Relaxed structures: NbS2

In NbS2, one S atom in 24 (site 3 of 4) was replaced by P or As. All runs used one cell of 36 atoms, in which the atoms and the lattice relaxed.

NbS2 (P-6m2), relaxed in rVV10 (our DFT code):
{"group": "P-6m2", "cell": {"a": 3.376, "c": 24.106}, "sites": [["Nb", "1a", 0, 0, 0], ["Nb", "1f", "2/3", "1/3", 0.5], ["Nb", "2g", 0, 0, 0.2479], ["S", "2g", 0, 0, 0.4347], ["S", "2h", "1/3", "2/3", 0.1829], ["S", "2h", "1/3", "2/3", 0.3134], ["S", "2i", "2/3", "1/3", 0.0652]]}

NbS2 (P-6m2), relaxed in optPBE-vdW (VASP):
{"group": "P-6m2", "cell": {"a": 3.358, "c": 24.735}, "sites": [["Nb", "1a", 0, 0, 0], ["Nb", "1f", "2/3", "1/3", 0.5], ["Nb", "2g", 0, 0, 0.2477], ["S", "2g", 0, 0, 0.4365], ["S", "2h", "1/3", "2/3", 0.1844], ["S", "2h", "1/3", "2/3", 0.3114], ["S", "2i", "2/3", "1/3", 0.0635]]}

NbS2 (P-6m2), relaxed in HSE06+D3(BJ) (our DFT code):
{"group": "P-6m2", "cell": {"a": 3.276, "c": 23.008}, "sites": [["Nb", "1a", 0, 0, 0], ["Nb", "1f", "2/3", "1/3", 0.5], ["Nb", "2g", 0, 0, 0.2472], ["S", "2g", 0, 0, 0.4326], ["S", "2h", "1/3", "2/3", 0.1802], ["S", "2h", "1/3", "2/3", 0.3148], ["S", "2i", "2/3", "1/3", 0.0673]]}

P substituting for S (site 3 of 4) in NbS2 (P-6m2), 1 in 24, relaxed in r2SCAN+D3(BJ) (our DFT code):
{"group": "P31m", "cell": {"a": 5.786, "c": 23.643}, "sites": [["Nb", "3c", 0, 0.3333, 0.7531], ["Nb", "3c", 0, 0.335, 0.0028], ["Nb", "3c", 0, 0.3391, 0.2447], ["Nb", "3c", 0, 0.6659, 0.4987], ["P", "1a", 0, 0, 0.1819], ["S", "1a", 0, 0, 0.3101], ["S", "1a", 0, 0, 0.6873], ["S", "1a", 0, 0, 0.8182], ["S", "2b", "1/3", "2/3", 0.1799], ["S", "2b", "1/3", "2/3", 0.3119], ["S", "2b", "1/3", "2/3", 0.6873], ["S", "2b", "1/3", "2/3", 0.8183], ["S", "3c", 0, 0.3326, 0.4332], ["S", "3c", 0, 0.3328, 0.5642], ["S", "3c", 0, 0.6681, 0.9375], ["S", "3c", 0, 0.6705, 0.0684]]}

P substituting for S (site 3 of 4) in NbS2 (P-6m2), 1 in 24, relaxed in rVV10 (our DFT code):
{"group": "P31m", "cell": {"a": 5.859, "c": 23.841}, "sites": [["Nb", "3c", 0, 0.3334, 0.7527], ["Nb", "3c", 0, 0.3345, 0.0021], ["Nb", "3c", 0, 0.3394, 0.2456], ["Nb", "3c", 0, 0.6662, 0.499], ["P", "1a", 0, 0, 0.1825], ["S", "1a", 0, 0, 0.3113], ["S", "1a", 0, 0, 0.6866], ["S", "1a", 0, 0, 0.8182], ["S", "2b", "1/3", "2/3", 0.1802], ["S", "2b", "1/3", "2/3", 0.3131], ["S", "2b", "1/3", "2/3", 0.6866], ["S", "2b", "1/3", "2/3", 0.8183], ["S", "3c", 0, 0.3327, 0.4331], ["S", "3c", 0, 0.3331, 0.5648], ["S", "3c", 0, 0.6677, 0.9364], ["S", "3c", 0, 0.6702, 0.0681]]}

P substituting for S (site 3 of 4) in NbS2 (P-6m2), 1 in 24, relaxed in optPBE-vdW (VASP):
{"group": "P31m", "cell": {"a": 5.829, "c": 24.355}, "sites": [["Nb", "3c", 0, 0.3333, 0.753], ["Nb", "3c", 0, 0.3343, 0.003], ["Nb", "3c", 0, 0.339, 0.2447], ["Nb", "3c", 0, 0.6664, 0.4986], ["P", "1a", 0, 0, 0.183], ["S", "1a", 0, 0, 0.3091], ["S", "1a", 0, 0, 0.6884], ["S", "1a", 0, 0, 0.8171], ["S", "2b", "1/3", "2/3", 0.1809], ["S", "2b", "1/3", "2/3", 0.3107], ["S", "2b", "1/3", "2/3", 0.6885], ["S", "2b", "1/3", "2/3", 0.8171], ["S", "3c", 0, 0.333, 0.4343], ["S", "3c", 0, 0.3332, 0.563], ["S", "3c", 0, 0.6676, 0.9388], ["S", "3c", 0, 0.6695, 0.0674]]}

As substituting for S (site 3 of 4) in NbS2 (P-6m2), 1 in 24, relaxed in r2SCAN+D3(BJ) (our DFT code):
{"group": "P31m", "cell": {"a": 5.791, "c": 23.647}, "sites": [["As", "1a", 0, 0, 0.1759], ["Nb", "3c", 0, "1/3", 0.7533], ["Nb", "3c", 0, 0.3356, 0.0027], ["Nb", "3c", 0, 0.3426, 0.2454], ["Nb", "3c", 0, 0.6658, 0.499], ["S", "1a", 0, 0, 0.3086], ["S", "1a", 0, 0, 0.6876], ["S", "1a", 0, 0, 0.8184], ["S", "2b", "1/3", "2/3", 0.1804], ["S", "2b", "1/3", "2/3", 0.3126], ["S", "2b", "1/3", "2/3", 0.6876], ["S", "2b", "1/3", "2/3", 0.8184], ["S", "3c", 0, 0.3324, 0.4336], ["S", "3c", 0, 0.3328, 0.5644], ["S", "3c", 0, 0.6686, 0.9374], ["S", "3c", 0, 0.6717, 0.0681]]}

As substituting for S (site 3 of 4) in NbS2 (P-6m2), 1 in 24, relaxed in rVV10 (our DFT code):
{"group": "P31m", "cell": {"a": 5.864, "c": 23.879}, "sites": [["As", "1a", 0, 0, 0.1758], ["Nb", "3c", 0, 0.3333, 0.7528], ["Nb", "3c", 0, 0.3351, 0.0017], ["Nb", "3c", 0, 0.3429, 0.2465], ["Nb", "3c", 0, 0.6662, 0.4995], ["S", "1a", 0, 0, 0.3096], ["S", "1a", 0, 0, 0.6868], ["S", "1a", 0, 0, 0.8182], ["S", "2b", "1/3", "2/3", 0.181], ["S", "2b", "1/3", "2/3", 0.314], ["S", "2b", "1/3", "2/3", 0.6869], ["S", "2b", "1/3", "2/3", 0.8183], ["S", "3c", 0, 0.3326, 0.4337], ["S", "3c", 0, 0.333, 0.5652], ["S", "3c", 0, 0.6682, 0.9361], ["S", "3c", 0, 0.6712, 0.0675]]}

As substituting for S (site 3 of 4) in NbS2 (P-6m2), 1 in 24, relaxed in optPBE-vdW (VASP):
{"group": "P31m", "cell": {"a": 5.834, "c": 24.337}, "sites": [["As", "1a", 0, 0, 0.1762], ["Nb", "3c", 0, 0.3333, 0.7531], ["Nb", "3c", 0, 0.3349, 0.0029], ["Nb", "3c", 0, 0.3423, 0.2455], ["Nb", "3c", 0, 0.6663, 0.499], ["S", "1a", 0, 0, 0.3076], ["S", "1a", 0, 0, 0.6886], ["S", "1a", 0, 0, 0.8172], ["S", "2b", "1/3", "2/3", 0.1814], ["S", "2b", "1/3", "2/3", 0.3115], ["S", "2b", "1/3", "2/3", 0.6886], ["S", "2b", "1/3", "2/3", 0.8172], ["S", "3c", 0, 0.3329, 0.4347], ["S", "3c", 0, 0.3331, 0.5633], ["S", "3c", 0, 0.6681, 0.9387], ["S", "3c", 0, 0.6706, 0.0672]]}

As substituting for S (site 3 of 4) in NbS2 (P-6m2), 1 in 24, relaxed in HSE06+D3(BJ) (our DFT code):
{"group": "P31m", "cell": {"a": 5.689, "c": 22.723}, "sites": [["As", "1a", 0, 0, 0.1719], ["Nb", "3c", 0, 0.3334, 0.7539], ["Nb", "3c", 0, 0.3365, 0.0028], ["Nb", "3c", 0, 0.3429, 0.2447], ["Nb", "3c", 0, 0.6577, 0.499], ["S", "1a", 0, 0, 0.3103], ["S", "1a", 0, 0, 0.6856], ["S", "1a", 0, 0, 0.8215], ["S", "2b", "1/3", "2/3", 0.1773], ["S", "2b", "1/3", "2/3", 0.3145], ["S", "2b", "1/3", "2/3", 0.6856], ["S", "2b", "1/3", "2/3", 0.8216], ["S", "3c", 0, 0.3279, 0.4309], ["S", "3c", 0, 0.3283, 0.567], ["S", "3c", 0, 0.6695, 0.9351], ["S", "3c", 0, 0.6745, 0.0709]]}
